Relaxed point defects in CuIn2Mg4AgAlLiS10 (C2)

Each is one defect in a periodic cell, named by the atoms that it adds and removes. Nearby atoms may have rearranged, and its site needn't be the most stable one. Unless it was free, the lattice is the bulk crystal's, which may come from another functional.

Al in place of one S atom (Ag4Al5Cu4In8Li4Mg16S39, charge +5), loosely relaxed in r2SCAN:
80
Lattice="11.2283 0 0.009 5.6037 0 11.4188 -2.8123 -13.7793 5.7049" pbc="T T T"
S 9.981 -1.352 1.412
S 4.215 -1.294 1.452
In 2.78 -5.658 2.819
Mg 11.184 -2.891 2.878
In 8.493 0 2.911
In 8.741 -6.02 3.228
Mg 5.547 -2.763 3.164
S 4.302 -9.657 4.157
S -1.303 -9.532 4.221
S 1.233 -6.995 4.161
S 6.758 -6.931 4.187
S 4.139 -4.247 4.318
S 12.536 -1.417 4.324
S 9.79 -4.185 4.368
S 6.959 -1.285 4.394
Cu 2.795 -13.41 5.694
Mg -0.029 -10.956 5.727
Mg 5.605 -11.003 5.68
Ag 2.748 -8.346 5.676
Ag 8.392 -8.118 5.743
Li 5.474 -5.587 5.716
Li 11.302 -5.535 5.674
Mg 2.827 -2.771 5.658
Mg 8.371 -2.754 5.719
Cu 11.238 -0.051 5.669
Cu 5.583 -0.023 5.794
S -1.518 -12.449 7.018
S 6.963 -4.219 7.027
S 9.786 -1.279 7.031
S 4.197 -12.435 7.109
S 12.674 -4.183 7.072
S 4.273 -1.418 7.086
S 6.86 -9.582 7.201
S 4.32 -7.049 7.207
S 10.077 -6.91 7.214
S 1.284 -9.653 7.27
In 7.959 -6.163 8.033
Mg 11.61 -2.334 8.037
Mg 8.346 -10.976 8.5
In 2.804 -5.657 8.534
Mg 5.608 -2.886 8.536
Mg 2.762 -11.058 8.571
Al 5.486 -8.414 8.579
Al 11.234 -8.338 8.574
In -0.281 -13.428 8.867
S 9.92 -9.662 9.811
S 4.255 -9.71 9.901
S 6.822 -7.133 9.904
S 12.431 -6.94 9.89
S 6.92 -1.351 9.898
S 4.261 -4.28 9.982
S 12.612 -1.306 10.006
S 7.14 -12.418 10.06
S 1.475 -12.421 10.171
Mg 14.347 -2.718 11.316
Mg 5.594 -11.061 11.398
Mg 11.192 -10.92 11.431
Ag 8.426 -8.428 11.417
Ag 2.703 -8.337 11.356
Li 5.629 -5.641 11.385
Cu 5.665 -0.093 11.381
Li 11.506 -5.791 11.694
Al 11.508 -2.051 11.729
Mg 7.819 -2.237 11.856
S 9.743 -12.469 12.723
S 12.453 -3.744 12.654
S 4.057 -12.378 12.77
S 6.968 -4.215 12.788
S 6.881 -9.699 12.938
S 4.346 -7.079 12.879
S 9.93 -7.013 12.898
S 12.488 -9.628 13
In 11.552 -13.438 14.033
In 5.555 -13.666 14.222
Mg 8.43 -11.019 14.237
Al 5.652 -8.371 14.245
Mg 2.85 -10.915 14.304
Al 11.156 -8.344 14.26
S 7.018 -12.357 15.734
S 12.792 -12.404 15.827

Al in place of one S atom (Ag4Al5Cu4In8Li4Mg16S39, charge -1, atomic moments summing to 0.7 μB), loosely relaxed in r2SCAN:
80
Lattice="11.2283 0 0.009 5.6037 0 11.4188 -2.8123 -13.7793 5.7049" pbc="T T T"
Cu 5.629 -0.035 0.025
S 4.345 -1.356 1.412
S 9.849 -1.408 1.41
In 8.429 -5.551 2.857
In 2.847 -5.534 2.862
Mg 11.273 -2.755 2.906
Mg 5.63 -2.743 2.877
S -1.256 -9.509 4.074
S 4.37 -9.63 4.175
S 6.913 -6.981 4.198
S 1.289 -6.946 4.167
S 4.245 -4.153 4.349
S 9.831 -4.155 4.335
S 12.568 -1.38 4.394
S 6.99 -1.336 4.353
Mg 0.092 -10.852 5.6
Mg 5.647 -11.041 5.736
Ag 8.438 -8.377 5.748
Ag 2.834 -8.301 5.688
Li 5.636 -5.583 5.706
Li 11.234 -5.569 5.712
Mg 2.803 -2.721 5.704
Mg 8.45 -2.702 5.727
Cu 5.652 -0.03 5.741
Cu 11.205 -0.047 5.685
Al 9.448 -12.426 6.734
S 4.142 -12.421 7.065
S 7.035 -4.165 7.078
S 12.61 -4.142 7.111
S 4.279 -1.357 7.081
S 9.876 -1.314 7.129
S 9.969 -6.97 7.239
S 4.313 -6.908 7.243
S 1.326 -9.578 7.281
S 6.8 -9.534 7.28
In -0.137 -13.568 8.457
Mg 5.607 -2.795 8.528
In 5.626 -13.729 8.574
Mg 2.793 -11.044 8.596
Al 11.24 -8.272 8.579
Al 5.544 -8.227 8.593
In 8.426 -5.562 8.572
In 2.766 -5.534 8.585
Mg 11.205 -2.762 8.571
Mg 8.325 -10.871 8.651
S 4.311 -9.605 9.891
S 9.985 -9.587 9.91
S 12.487 -6.956 9.936
S 6.86 -6.936 9.914
S 9.819 -4.151 10.043
S 4.189 -4.12 10.029
S 6.971 -1.419 10.01
S 12.547 -1.331 10.016
S 1.549 -12.445 10.119
S 7.054 -12.398 10.117
Cu 5.392 -0.278 11.206
Mg 11.284 -11.042 11.393
Ag 8.417 -8.289 11.414
Li 11.207 -5.565 11.436
Li 5.632 -5.486 11.405
Mg 13.974 -2.718 11.415
Mg 5.556 -11.015 11.454
Ag 2.782 -8.322 11.46
Mg 8.477 -2.682 11.478
S 9.702 -12.39 12.686
S 4.118 -12.432 12.83
S 12.606 -4.161 12.821
S 7.041 -4.128 12.82
S 6.884 -9.6 12.944
S 4.356 -6.892 12.874
S 12.506 -9.647 13.003
S 9.97 -6.976 12.958
In 11.149 -13.751 14.176
Mg 8.451 -10.98 14.232
Al 5.623 -8.205 14.199
In 5.624 -13.713 14.339
Mg 2.813 -11.02 14.33
Al 11.244 -8.291 14.289
S 12.624 -12.482 15.714
S 7.175 -12.384 15.77

Al in place of one S atom (Ag4Al5Cu4In8Li4Mg16S39, charge -3), relaxed in r2SCAN:
80
Lattice="11.2283 0 0.009 5.6037 0 11.4188 -2.8123 -13.7793 5.7049" pbc="T T T"
S 9.786 -1.34 1.425
S 4.158 -1.24 1.408
Mg 5.584 -2.756 2.681
In 2.781 -5.577 2.845
In 8.448 -5.568 2.926
Mg 11.103 -2.706 2.989
S 4.27 -9.683 4.13
S -1.275 -9.619 4.155
S 1.26 -7.018 4.188
S 6.846 -7.002 4.203
S 4.279 -4.154 4.197
S 6.854 -1.328 4.255
S 12.612 -1.283 4.291
S 9.755 -4.129 4.439
Mg -0.027 -11.124 5.616
Mg 2.949 -2.648 5.568
Mg 5.572 -10.997 5.71
Ag 2.775 -8.385 5.726
Ag 8.477 -8.26 5.744
Li 11.184 -5.632 5.712
Li 5.619 -5.546 5.722
Cu 8.274 -13.723 5.796
Mg 8.311 -2.625 5.753
S 1.611 -4.241 6.802
S 10.007 -1.321 6.866
S 4.273 -1.265 7.047
S -1.565 -12.36 7.06
S 4.096 -12.411 7.051
S 6.908 -4.058 7.071
S 1.194 -9.685 7.214
S 6.85 -9.588 7.221
S 4.317 -7 7.191
S 9.916 -6.911 7.27
Mg 11.485 -2.783 8.179
Mg 2.794 -10.959 8.543
Mg 8.373 -10.928 8.549
Al 11.165 -8.267 8.487
In 2.78 -5.57 8.516
In 5.553 -13.712 8.598
In 0 -13.586 8.576
Al 5.624 -8.237 8.569
Mg 5.573 -2.709 8.562
In 8.618 -5.074 8.804
In 9.181 -1.21 9.343
S 4.356 -9.626 9.847
S 12.491 -7.013 9.849
S 6.846 -6.875 9.816
S 9.923 -9.579 9.862
S 12.659 -1.235 9.898
S 7.072 -12.359 10.024
S 4.141 -4.151 9.991
S 1.494 -12.316 10.095
S 6.704 -1.354 10.202
Al 10.235 -3.628 10.341
Cu 8.472 -13.685 11.316
Ag 8.293 -8.223 11.324
Mg 13.952 -2.705 11.346
Cu 2.848 -13.682 11.416
Mg 11.226 -10.92 11.409
Ag 2.795 -8.347 11.385
Li 5.545 -5.616 11.377
Cu 11.243 -0.041 11.398
Mg 5.521 -11.085 11.472
Li 11.345 -5.724 11.555
Mg 8.096 -2.765 11.652
S 9.753 -12.343 12.707
S 4.176 -12.48 12.792
S 12.689 -4.203 12.814
S 6.88 -9.628 12.93
S 12.506 -9.612 13
S 4.308 -7.012 12.954
S 9.912 -7.034 12.952
S 6.755 -4.227 12.997
In 11.305 -13.6 14.232
Mg 2.912 -11.066 14.179
Mg 8.311 -11.115 14.247
Al 5.61 -8.324 14.254
Al 11.187 -8.327 14.301
S 7.051 -12.531 15.744
S 12.729 -12.293 15.794

Al in place of one S atom (Ag4Al5Cu4In8Li4Mg16S39, charge +2, atomic moments summing to 0.4 μB), relaxed in r2SCAN:
80
Lattice="11.2283 0 0.009 5.6037 0 11.4188 -2.8123 -13.7793 5.7049" pbc="T T T"
S 4.255 -1.354 1.356
S 9.888 -1.314 1.399
In 2.802 -5.561 2.89
In 8.405 -5.53 2.91
Mg 5.58 -2.747 2.884
Mg 11.174 -2.749 2.895
S -1.287 -9.587 4.179
S 4.351 -9.648 4.176
S 1.28 -7.005 4.181
S 6.834 -6.932 4.192
S 6.907 -1.318 4.343
S 12.521 -1.309 4.338
S 4.198 -4.151 4.358
S 9.781 -4.109 4.379
Li 11.124 -5.69 5.536
Mg 2.804 -2.653 5.628
Cu 2.768 -13.752 5.729
Cu 8.403 -13.768 5.724
Mg -0.029 -11.031 5.693
Ag 2.793 -8.366 5.68
Ag 8.329 -8.349 5.65
Cu 5.572 -0.005 5.723
Mg 5.622 -11.007 5.753
Li 5.659 -5.528 5.761
Mg 8.329 -2.701 5.753
S -1.502 -12.42 7.06
S 4.124 -12.428 7.06
S 12.625 -4.263 7.147
S 4.176 -1.298 7.086
S 9.823 -1.283 7.073
S 1.282 -9.66 7.237
S 4.374 -7.021 7.165
S 6.976 -4.101 7.176
S 6.919 -9.61 7.288
S 9.925 -6.94 7.317
Mg 11.357 -2.491 8.419
Al 11.175 -8.419 8.503
Al 11.021 -5.389 8.521
Mg 5.578 -2.659 8.517
In -0.019 -13.733 8.555
In 5.588 -13.748 8.585
Mg 2.803 -11.041 8.563
Mg 8.405 -11.034 8.593
Al 5.672 -8.247 8.581
In 3.101 -5.561 8.579
In 8.264 -4.875 9.213
S 4.304 -9.579 9.826
S 12.388 -6.811 9.757
S 9.931 -9.626 9.895
S 6.842 -6.9 9.925
S 6.922 -1.27 10.013
S 1.462 -12.428 10.063
S 7.057 -12.41 10.087
S 4.251 -4.068 10.073
S 12.556 -1.281 10.071
Cu 8.392 -13.755 11.425
Mg 5.555 -10.996 11.399
Mg 11.206 -11.039 11.422
Ag 8.328 -8.304 11.376
Mg 14.014 -2.663 11.45
Li 5.595 -5.577 11.46
Mg 8.208 -2.602 11.539
Ag 2.953 -8.476 11.566
Li 11.452 -5.795 11.765
S 4.058 -12.387 12.755
S 9.697 -12.398 12.775
S 12.62 -4.1 12.834
S 12.453 -9.589 12.95
S 6.964 -4.156 12.869
S 6.835 -9.623 12.953
S 9.88 -7.011 12.956
S 4.316 -6.915 12.968
In 5.576 -13.648 14.261
In 11.21 -13.646 14.298
Mg 2.775 -10.957 14.275
Mg 8.385 -10.971 14.27
Al 5.589 -8.282 14.259
Al 11.185 -8.285 14.299
S 7.085 -12.4 15.779
S 12.717 -12.385 15.803

Al in place of one S atom (Ag4Al5Cu4In8Li4Mg16S39, charge +4, atomic moments summing to 0.4 μB), loosely relaxed in r2SCAN:
80
Lattice="11.2283 0 0.009 5.6037 0 11.4188 -2.8123 -13.7793 5.7049" pbc="T T T"
S 4.284 -1.304 1.434
S 9.963 -1.312 1.419
In 2.794 -5.619 2.85
Mg 11.23 -2.813 2.855
In 8.613 -5.836 3.061
Mg 5.601 -2.718 3.077
S 4.317 -9.635 4.177
S -1.306 -9.544 4.223
S 1.24 -6.968 4.179
S 6.791 -6.923 4.186
S 4.156 -4.162 4.305
S 9.787 -4.14 4.309
S 12.542 -1.366 4.34
S 6.975 -1.273 4.39
Cu 2.823 -13.718 5.712
Mg 0.004 -10.978 5.704
Mg 5.602 -11.007 5.704
Ag 2.767 -8.317 5.693
Li 5.481 -5.544 5.686
Li 11.273 -5.507 5.653
Mg 2.818 -2.714 5.691
Mg 8.397 -2.722 5.712
Cu 11.224 -0.017 5.696
Ag 8.398 -8.137 5.759
Cu 5.61 -0.003 5.781
S -1.493 -12.424 7.024
S 6.976 -4.183 7.038
S 4.154 -12.437 7.069
S 12.668 -4.17 7.078
S 4.288 -1.372 7.097
S 9.834 -1.298 7.062
S 6.872 -9.587 7.228
S 4.347 -7.017 7.219
S 10.077 -6.894 7.219
S 1.287 -9.64 7.26
In 7.949 -6.158 8.013
Mg 11.468 -2.512 8.249
Mg 8.381 -10.986 8.529
In 2.819 -5.621 8.542
In 5.647 -13.732 8.591
Mg 2.776 -11.054 8.554
Al 5.497 -8.404 8.589
Al 11.237 -8.334 8.569
Mg 5.6 -2.84 8.557
In -0.178 -13.524 8.761
S 9.935 -9.642 9.839
S 4.258 -9.698 9.904
S 6.829 -7.111 9.908
S 12.455 -6.947 9.877
S 6.924 -1.328 9.942
S 4.229 -4.214 10.013
S 1.489 -12.424 10.14
S 7.123 -12.403 10.07
S 12.623 -1.322 10.054
Mg 5.6 -11.041 11.418
Mg 11.206 -10.959 11.435
Ag 8.41 -8.428 11.434
Ag 2.721 -8.322 11.376
Li 5.623 -5.601 11.376
Mg 14.258 -2.691 11.4
Al 11.17 -2.527 11.38
Cu 5.658 -0.045 11.4
Li 11.439 -5.816 11.639
Mg 8.053 -2.407 11.685
S 12.451 -3.868 12.66
S 4.089 -12.386 12.787
S 9.728 -12.439 12.752
S 6.994 -4.198 12.783
S 4.343 -7.026 12.88
S 9.917 -7.012 12.925
S 6.864 -9.669 12.978
S 12.49 -9.62 12.995
In 11.431 -13.528 14.128
In 5.594 -13.67 14.25
Mg 8.418 -11.01 14.278
Mg 2.834 -10.937 14.3
Al 5.623 -8.324 14.272
Al 11.169 -8.334 14.269
S 7.086 -12.421 15.787
S 12.763 -12.4 15.825

Al in place of one S atom (Ag4Al5Cu4In8Li4Mg16S39, charge -2, atomic moments summing to 0.4 μB), loosely relaxed in r2SCAN:
80
Lattice="11.2283 0 0.009 5.6037 0 11.4188 -2.8123 -13.7793 5.7049" pbc="T T T"
Cu 5.651 -0.049 0.032
S 9.874 -1.429 1.396
S 4.323 -1.332 1.399
In 2.87 -5.526 2.868
In 8.424 -5.539 2.872
Mg 5.633 -2.693 2.859
Mg 11.29 -2.745 2.908
S -1.198 -9.511 4.098
S 4.41 -9.644 4.205
S 6.938 -6.998 4.218
S 1.313 -6.924 4.184
S 4.263 -4.127 4.342
S 9.841 -4.146 4.335
S 7.022 -1.31 4.32
S 12.567 -1.342 4.362
Mg 0.066 -11.058 5.593
Ag 2.825 -8.338 5.703
Li 5.628 -5.592 5.696
Li 11.238 -5.557 5.72
Mg 2.795 -2.682 5.675
Mg 8.45 -2.683 5.714
Cu 11.204 -0.065 5.696
Cu 5.652 -0.02 5.7
Mg 5.725 -11.047 5.795
Ag 8.446 -8.459 5.773
Al 9.246 -12.315 6.673
S 7.045 -4.184 7.048
S 4.164 -12.42 7.063
S 12.606 -4.113 7.1
S 4.282 -1.351 7.064
S 9.867 -1.325 7.143
S 1.292 -9.626 7.238
S 9.967 -6.972 7.227
S 4.283 -6.89 7.244
S 6.783 -9.49 7.353
In -0.244 -13.409 8.323
Al 11.217 -8.32 8.546
Mg 5.596 -2.821 8.485
In 5.717 -13.676 8.562
Mg 2.793 -11.04 8.574
Al 5.515 -8.184 8.616
In 8.432 -5.563 8.567
In 2.73 -5.528 8.581
Mg 11.204 -2.754 8.584
Mg 8.261 -10.992 8.703
S 4.275 -9.575 9.899
S 9.961 -9.598 9.903
S 12.467 -6.991 9.908
S 6.85 -6.899 9.931
S 4.185 -4.132 10.014
S 6.996 -1.496 9.957
S 12.575 -1.344 10.011
S 1.537 -12.438 10.079
S 9.84 -4.175 10.051
S 6.97 -12.385 10.272
Cu 5.443 -0.378 11.153
Mg 11.303 -11.03 11.37
Ag 8.428 -8.281 11.397
Li 11.225 -5.592 11.436
Li 5.625 -5.469 11.421
Mg 13.989 -2.722 11.416
Mg 5.472 -10.966 11.519
Ag 2.756 -8.305 11.488
Mg 8.494 -2.688 11.473
S 9.71 -12.369 12.648
S 12.605 -4.16 12.822
S 7.057 -4.132 12.824
S 4.069 -12.435 12.862
S 4.354 -6.881 12.892
S 12.525 -9.672 13.036
S 6.888 -9.568 12.951
S 9.987 -6.988 12.976
In 11.156 -13.713 14.169
Mg 8.492 -10.95 14.204
Al 5.638 -8.184 14.223
Al 11.265 -8.303 14.309
In 5.617 -13.695 14.359
Mg 2.836 -11.03 14.421
S 7.265 -12.404 15.71
S 12.655 -12.533 15.759

Al in place of one Li atom (Ag4Al5Cu4In8Li3Mg16S40, charge +2), loosely relaxed in r2SCAN:
80
Lattice="11.2283 0 0.009 5.6037 0 11.4188 -2.8123 -13.7793 5.7049" pbc="T T T"
S 4.25 -1.324 1.371
S 9.912 -1.304 1.384
Mg 5.598 -2.726 2.839
In 2.859 -5.639 2.882
In 8.373 -5.479 2.873
Mg 11.186 -2.724 2.873
S -1.28 -9.563 4.108
S 4.348 -9.594 4.159
S 6.914 -6.966 4.161
S 1.248 -6.949 4.18
S 4.181 -4.13 4.283
S 9.834 -4.148 4.326
S 6.94 -1.335 4.325
S 12.57 -1.345 4.31
Cu 8.417 -13.743 5.711
Mg -0.009 -10.985 5.678
Mg 5.613 -10.983 5.732
Ag 2.804 -8.32 5.711
Ag 8.418 -8.319 5.716
Li 5.617 -5.555 5.667
Mg 2.803 -2.69 5.708
Mg 8.417 -2.683 5.71
Cu 5.6 -0.023 5.716
Cu 11.234 -0.025 5.707
Li 11.221 -5.555 5.754
S -1.493 -12.381 7.036
S 4.119 -12.407 7.052
S 7.004 -4.147 7.096
S 12.654 -4.13 7.142
S 4.267 -1.346 7.114
S 9.895 -1.337 7.096
S 4.361 -6.945 7.234
S 1.255 -9.597 7.252
S 6.884 -9.565 7.304
S 9.924 -6.962 7.262
In -0.02 -13.707 8.547
In 2.747 -5.64 8.533
Mg 5.65 -2.727 8.549
In 5.594 -13.725 8.569
Mg 2.775 -11.016 8.553
Mg 8.406 -11.012 8.571
Al 5.54 -8.306 8.58
Al 11.2 -8.295 8.581
In 8.459 -5.48 8.553
Mg 11.24 -2.724 8.584
S 4.314 -9.629 9.892
S 9.93 -9.622 9.883
S 12.462 -6.968 9.929
S 6.817 -6.895 9.998
S 6.923 -1.304 10.036
S 1.477 -12.429 10.069
S 7.1 -12.432 10.071
S 4.269 -4.236 10.138
S 9.827 -4.116 10.057
S 12.587 -1.321 10.052
Mg 5.605 -11.057 11.414
Mg 11.217 -11.031 11.419
Ag 2.77 -8.333 11.402
Ag 8.443 -8.333 11.435
Al 5.608 -5.573 11.415
Li 11.221 -5.541 11.42
Mg 8.417 -2.644 11.366
Cu 11.218 -0.003 11.421
Mg 14.02 -2.644 11.474
S 6.94 -4.233 12.697
S 4.11 -12.431 12.76
S 9.733 -12.431 12.761
S 4.392 -6.89 12.834
S 12.614 -4.117 12.785
S 6.895 -9.63 12.937
S 9.979 -6.964 12.912
S 12.505 -9.623 12.955
Al 5.669 -8.306 14.25
In 5.617 -13.724 14.261
In 11.231 -13.708 14.284
Mg 2.803 -11.011 14.258
Mg 8.434 -11.016 14.276
Al 11.238 -8.295 14.258
S 7.092 -12.406 15.778
S 12.703 -12.38 15.795

Al in place of one Ag atom (Ag3Al5Cu4In8Li4Mg16S40, charge +2), loosely relaxed in r2SCAN:
80
Lattice="11.2283 0 0.009 5.6037 0 11.4188 -2.8123 -13.7793 5.7049" pbc="T T T"
S 4.296 -1.324 1.371
S 9.886 -1.349 1.382
In 8.495 -5.479 2.842
Mg 11.263 -2.738 2.849
In 2.809 -5.544 2.878
Mg 5.612 -2.74 2.87
S 4.36 -9.63 4.198
S 1.247 -6.954 4.221
S -1.443 -9.496 4.337
S 7.057 -7.068 4.342
S 4.225 -4.145 4.333
S 9.844 -4.107 4.345
S 6.934 -1.302 4.345
S 12.568 -1.312 4.345
Cu 2.805 -13.754 5.71
Mg -0.014 -11.083 5.741
Mg 5.622 -11.084 5.672
Ag 2.808 -8.31 5.711
Al 8.42 -8.277 5.715
Li 5.613 -5.529 5.716
Li 11.229 -5.529 5.702
Mg 2.803 -2.702 5.706
Mg 8.419 -2.656 5.713
S -1.503 -12.454 7.056
S 4.15 -12.4 7.059
S 7.048 -9.497 7.077
S 9.784 -7.063 7.082
S 6.993 -4.106 7.078
S 12.612 -4.147 7.091
S 4.269 -1.315 7.077
S 9.907 -1.301 7.079
S 1.251 -9.632 7.215
S 4.367 -6.949 7.192
Mg 2.808 -11.001 8.542
Al 11.193 -8.349 8.526
Al 5.639 -8.21 8.533
In 2.802 -5.544 8.537
In 0.02 -13.756 8.572
In 5.611 -13.762 8.564
Mg 8.46 -11.044 8.572
In 8.342 -5.478 8.58
Mg 5.576 -2.736 8.573
Mg 11.226 -2.741 8.554
S 4.413 -9.613 9.781
S 12.424 -6.972 9.804
S 9.908 -9.591 9.881
S 6.93 -6.996 9.91
S 7.086 -12.386 10.047
S 4.192 -4.161 10.032
S 9.835 -4.172 10.008
S 6.955 -1.347 10.041
S 1.488 -12.383 10.061
S 12.541 -1.323 10.052
Ag 2.79 -8.321 11.28
Cu 2.793 -13.746 11.43
Cu 8.421 -13.743 11.404
Mg 5.606 -11.005 11.415
Mg 11.222 -11.002 11.42
Li 5.605 -5.579 11.414
Li 11.222 -5.604 11.42
Mg 8.431 -2.716 11.42
Mg 14.009 -2.715 11.423
Cu 5.607 -0.045 11.416
Ag 8.423 -8.325 11.556
S 4.13 -12.387 12.784
S 9.728 -12.381 12.772
S 7.019 -4.165 12.8
S 12.606 -4.171 12.836
S 4.285 -6.994 12.924
S 12.536 -9.593 12.96
S 10.018 -6.969 13.035
S 6.797 -9.615 13.052
In 5.604 -13.76 14.27
In 11.193 -13.757 14.26
Mg 2.755 -11.047 14.258
Mg 8.406 -10.998 14.29
Al 11.249 -8.348 14.311
Al 5.573 -8.21 14.3
S 12.717 -12.454 15.776
S 7.067 -12.399 15.776

Al in place of one Cu atom (Ag4Al5Cu3In8Li4Mg16S40, charge +2), loosely relaxed in r2SCAN:
80
Lattice="11.2283 0 0.009 5.6037 0 11.4188 -2.8123 -13.7793 5.7049" pbc="T T T"
Cu 5.616 0 0.005
S 9.936 -1.284 1.339
S 4.285 -1.327 1.366
Mg 5.625 -2.781 2.846
In 2.821 -5.588 2.862
In 8.43 -5.58 2.856
Mg 11.271 -2.813 2.894
In 2.864 -0.042 2.916
S -1.281 -9.601 4.157
S 4.359 -9.621 4.162
S 1.268 -6.965 4.2
S 6.877 -6.953 4.196
S 4.207 -4.127 4.309
S 9.812 -4.121 4.313
S 6.96 -1.326 4.312
S 12.541 -1.32 4.355
Al 8.42 -13.761 5.711
Mg 0.029 -10.95 5.661
Ag 2.805 -8.329 5.711
Ag 8.42 -8.282 5.713
Li 5.612 -5.543 5.71
Li 11.225 -5.544 5.71
Mg 2.803 -2.732 5.708
Mg 8.417 -2.707 5.712
Cu 5.618 0 5.672
Mg 5.581 -10.951 5.753
Cu 11.219 0 5.754
S -1.519 -12.439 7.018
S 4.118 -12.412 7.042
S 7.024 -4.12 7.111
S 12.628 -4.129 7.115
S 4.296 -1.32 7.066
S 9.879 -1.328 7.112
S 4.344 -6.961 7.215
S 9.963 -6.95 7.227
S 1.25 -9.622 7.255
S 6.89 -9.6 7.257
Mg 5.566 -2.809 8.528
In 13.975 -0.043 8.507
In 5.558 -13.651 8.619
Mg 2.793 -10.977 8.551
Mg 8.372 -10.942 8.603
Al 5.6 -8.263 8.566
Al 11.216 -8.264 8.567
In 2.788 -5.587 8.552
In 8.407 -5.581 8.567
Mg 11.215 -2.781 8.578
S 4.333 -9.623 9.857
S 9.959 -9.634 9.862
S 6.876 -6.975 9.911
S 12.485 -6.972 9.917
S 4.207 -4.148 10.021
S 9.797 -4.132 10.03
S 1.478 -12.41 10.053
S 7.112 -12.415 10.089
S 6.904 -1.283 10.085
S 12.552 -1.324 10.058
Mg 5.606 -10.977 11.415
Mg 11.221 -11.006 11.42
Ag 2.792 -8.334 11.419
Ag 8.42 -8.334 11.418
Li 5.605 -5.577 11.414
Li 11.22 -5.553 11.42
Mg 14.004 -2.759 11.38
Mg 8.436 -2.761 11.463
S 4.103 -12.416 12.743
S 9.737 -12.41 12.782
S 7.004 -4.152 12.811
S 12.643 -4.132 12.81
S 4.339 -6.972 12.922
S 9.959 -6.971 12.926
S 6.879 -9.624 12.976
S 12.483 -9.636 12.981
In 5.657 -13.651 14.213
Mg 2.841 -10.945 14.228
Mg 8.422 -10.973 14.281
Al 5.613 -8.263 14.266
Al 11.225 -8.265 14.275
S 7.098 -12.411 15.791
S 12.732 -12.44 15.814

Al in place of one Cu atom (Ag4Al5Cu3In8Li4Mg16S40, charge +1, atomic moments summing to 0.6 μB), loosely relaxed in r2SCAN:
80
Lattice="11.2283 0 0.009 5.6037 0 11.4188 -2.8123 -13.7793 5.7049" pbc="T T T"
S 9.952 -1.306 1.327
S 4.309 -1.34 1.352
In 2.817 -5.596 2.857
In 8.431 -5.581 2.85
Mg 5.625 -2.784 2.852
Mg 11.273 -2.803 2.89
In 2.866 -0.058 2.908
S -1.281 -9.595 4.157
S 4.366 -9.616 4.16
S 1.262 -6.966 4.207
S 6.876 -6.95 4.198
S 4.201 -4.141 4.307
S 9.812 -4.129 4.307
S 6.914 -1.351 4.359
S 12.536 -1.329 4.367
Cu 2.802 -13.764 5.708
Mg 0.03 -10.954 5.66
Ag 2.807 -8.334 5.706
Ag 8.421 -8.279 5.712
Li 5.614 -5.537 5.71
Li 11.225 -5.536 5.711
Mg 2.806 -2.731 5.708
Mg 8.418 -2.71 5.712
Mg 5.581 -10.955 5.759
S -1.527 -12.428 7.006
S 4.101 -12.383 7.042
S 7.024 -4.126 7.116
S 12.632 -4.136 7.117
S 9.925 -1.354 7.069
S 4.307 -1.333 7.055
S 4.348 -6.964 7.207
S 9.966 -6.948 7.224
S 1.247 -9.613 7.254
S 6.893 -9.592 7.259
Mg 5.567 -2.802 8.535
In 13.97 -0.057 8.51
In 5.546 -13.689 8.63
Mg 2.789 -10.973 8.552
Mg 8.372 -10.952 8.602
Al 5.601 -8.261 8.564
Al 11.216 -8.261 8.567
In 2.789 -5.594 8.551
In 8.405 -5.583 8.569
Mg 11.213 -2.784 8.579
S 4.331 -9.611 9.854
S 9.96 -9.63 9.857
S 6.871 -6.975 9.915
S 12.48 -6.972 9.921
S 4.201 -4.158 10.018
S 9.792 -4.138 10.034
S 1.472 -12.395 10.052
S 7.11 -12.383 10.102
S 6.897 -1.297 10.093
S 12.528 -1.339 10.077
Cu 2.794 -13.76 11.388
Cu 8.417 -13.762 11.444
Mg 5.607 -10.964 11.419
Mg 11.219 -11.004 11.423
Ag 2.793 -8.334 11.417
Ag 8.422 -8.336 11.412
Li 5.605 -5.57 11.415
Li 11.22 -5.548 11.421
Mg 14.009 -2.751 11.381
Al 5.61 -0.002 11.417
Mg 8.431 -2.752 11.464
S 4.099 -12.382 12.733
S 9.733 -12.391 12.779
S 7.007 -4.157 12.813
S 12.646 -4.136 12.81
S 4.343 -6.973 12.919
S 9.963 -6.975 12.922
S 6.884 -9.608 12.981
S 12.487 -9.629 12.983
In 5.666 -13.685 14.193
Mg 2.839 -10.952 14.235
Mg 8.422 -10.972 14.283
Al 5.611 -8.261 14.269
Al 11.229 -8.263 14.274
S 7.103 -12.389 15.788
S 12.744 -12.428 15.833
